Relaxed structures: P-3m1 SrMg2N2(0001) on P21/c Ba2Bi2O5(100)

4 cells of SrMg2N2(0001) on 1 of Ba2Bi2O5(100), with [1-100] along [001]; the film is strained by +4.7% and −2.7% in the plane and −0.2% along its normal. The learned potential PET-MAD placed the film on the substrate, for up to three pairs of terminations. DFT then relaxed up to 6 Å on each side of the interface, with the rest of the substrate held and the rest of the film rigid, and the same atoms of each slab alone.

The interface (12 Ba, 12 Bi, 24 Mg, 24 N, 30 O and 12 Sr atoms), relaxed in r2SCAN+rVV10:
114
Lattice="6.07 0 0 0 7.5427 0 0 0 53.76" pbc="T T F"
O 1.804 7.068 6.659
Bi 3.827 6.725 7.063
Bi 0.98 4.936 7.214
O 2.829 5.273 8.328
O 3.885 0.668 8.481
O 0.858 3.203 8.494
O 5.747 5.824 8.577
Ba 1.096 0.698 8.851
Ba 4.251 3.17 8.986
Ba 1.201 4.37 10.837
Ba 4.249 6.971 10.802
O 5.733 1.786 11.217
O 1.421 6.91 11.207
O 2.713 2.034 11.255
O 4.399 4.449 11.261
Bi 1.514 0.923 12.569
Bi 4.549 2.849 12.569
O 3.368 0 13.486
O 0.333 3.771 13.486
Bi 2.187 4.694 14.403
Bi 5.221 6.62 14.403
O 5.338 0.665 15.726
O 2.303 3.107 15.726
O 4.019 5.541 15.744
O 0.984 5.773 15.744
Ba 2.496 0.582 16.131
Ba 5.531 3.19 16.131
Ba 2.555 4.353 18.056
Ba 5.59 6.961 18.056
O 1.033 1.77 18.442
O 4.068 2.001 18.442
O 5.784 4.436 18.461
O 2.748 6.878 18.461
Bi 2.865 0.923 19.784
Bi 5.9 2.849 19.784
O 4.719 0 20.7
O 1.684 3.771 20.7
Bi 3.538 4.694 21.617
Bi 0.503 6.62 21.617
O 0.649 0.689 22.91
O 2.33 5.786 22.945
O 3.642 3.146 22.968
O 5.388 5.562 22.967
Ba 3.838 0.608 23.293
Ba 0.821 3.213 23.418
Ba 0.809 7.036 25.225
Ba 3.939 4.482 25.303
O 5.365 2.066 25.602
O 4.177 6.978 25.615
O 2.27 1.704 25.686
O 1.069 4.551 25.796
Bi 3.994 1.154 26.868
Bi 1.178 3.011 27.146
O 3.236 3.399 27.582
Mg 3.363 3.725 29.538
Mg 0.28 5.616 29.718
Mg 0.267 1.76 29.793
Mg 3.371 7.446 29.774
N 1.275 3.708 30.213
N 1.311 7.471 30.245
N 4.35 5.604 30.34
N 4.356 1.776 30.397
Sr 2.365 1.851 32.034
Sr 5.351 3.704 32.021
Sr 2.351 5.554 32.043
Sr 5.387 7.464 32.114
N 0.376 1.819 33.832
N 3.398 3.709 33.822
N 0.375 5.593 33.833
N 3.41 7.476 33.828
Mg 4.388 1.827 34.388
Mg 1.341 3.704 34.39
Mg 4.386 5.585 34.393
Mg 1.365 7.48 34.391
Mg 0.399 1.822 36.032
Mg 3.434 3.708 36.032
Mg 0.399 5.593 36.032
Mg 3.434 7.479 36.032
N 4.41 1.822 36.596
N 1.375 3.707 36.596
N 4.41 5.593 36.596
N 1.375 7.479 36.596
Sr 2.4 1.821 38.373
Sr 5.435 3.707 38.373
Sr 2.4 5.593 38.373
Sr 5.435 7.479 38.373
N 0.389 1.822 40.147
N 3.424 3.708 40.147
N 0.389 5.593 40.147
N 3.424 7.479 40.147
Mg 4.399 1.821 40.712
Mg 1.364 3.707 40.712
Mg 4.399 5.593 40.712
Mg 1.364 7.478 40.712
Mg 0.399 1.822 42.351
Mg 3.434 3.708 42.351
Mg 0.399 5.593 42.351
Mg 3.434 7.479 42.351
N 4.414 1.821 42.904
N 1.379 3.707 42.904
N 4.414 5.593 42.904
N 1.379 7.478 42.904
Sr 2.443 1.825 44.69
Sr 5.478 3.71 44.69
Sr 2.443 5.596 44.69
Sr 5.478 7.481 44.69
N 0.454 1.82 46.454
N 3.489 3.705 46.454
N 0.454 5.591 46.454
N 3.489 7.477 46.454
Mg 4.494 1.82 47.036
Mg 1.459 3.705 47.036
Mg 4.494 5.591 47.036
Mg 1.459 7.477 47.036

The strained slab of P-3m1 SrMg2N2(0001) alone (24 Mg, 24 N and 12 Sr atoms), relaxed in r2SCAN+rVV10:
60
Lattice="6.07 0 0 0 7.5427 0 0 0 30.72" pbc="T T F"
Mg 0.312 1.862 6.702
Mg 3.347 3.748 6.702
Mg 0.313 5.635 6.702
Mg 3.348 7.52 6.702
N 4.351 1.863 7.286
N 1.316 3.748 7.286
N 4.351 5.634 7.286
N 1.317 7.52 7.286
Sr 2.361 1.863 9.043
Sr 5.397 3.749 9.041
Sr 2.361 5.635 9.043
Sr 5.397 7.52 9.044
N 0.387 1.863 10.817
N 3.421 3.749 10.817
N 0.387 5.635 10.817
N 3.421 7.521 10.817
Mg 4.402 1.864 11.38
Mg 1.367 3.749 11.38
Mg 4.402 5.635 11.38
Mg 1.367 7.521 11.38
Mg 0.415 1.864 13.02
Mg 3.45 3.749 13.02
Mg 0.415 5.635 13.02
Mg 3.45 7.521 13.02
N 4.426 1.863 13.584
N 1.391 3.749 13.584
N 4.426 5.635 13.584
N 1.391 7.521 13.584
Sr 2.416 1.863 15.361
Sr 5.451 3.749 15.361
Sr 2.416 5.635 15.361
Sr 5.451 7.52 15.361
N 0.405 1.864 17.135
N 3.44 3.749 17.135
N 0.405 5.635 17.135
N 3.44 7.521 17.135
Mg 4.415 1.863 17.7
Mg 1.38 3.749 17.7
Mg 4.415 5.634 17.7
Mg 1.38 7.52 17.7
Mg 0.415 1.864 19.339
Mg 3.45 3.749 19.339
Mg 0.415 5.635 19.339
Mg 3.45 7.521 19.339
N 4.43 1.863 19.892
N 1.395 3.749 19.892
N 4.43 5.635 19.892
N 1.395 7.52 19.892
Sr 2.459 1.866 21.678
Sr 5.494 3.752 21.678
Sr 2.459 5.638 21.678
Sr 5.494 7.523 21.678
N 0.471 1.861 23.442
N 3.506 3.747 23.442
N 0.471 5.633 23.442
N 3.506 7.519 23.442
Mg 4.51 1.861 24.023
Mg 1.475 3.747 24.023
Mg 4.51 5.633 24.023
Mg 1.475 7.519 24.023
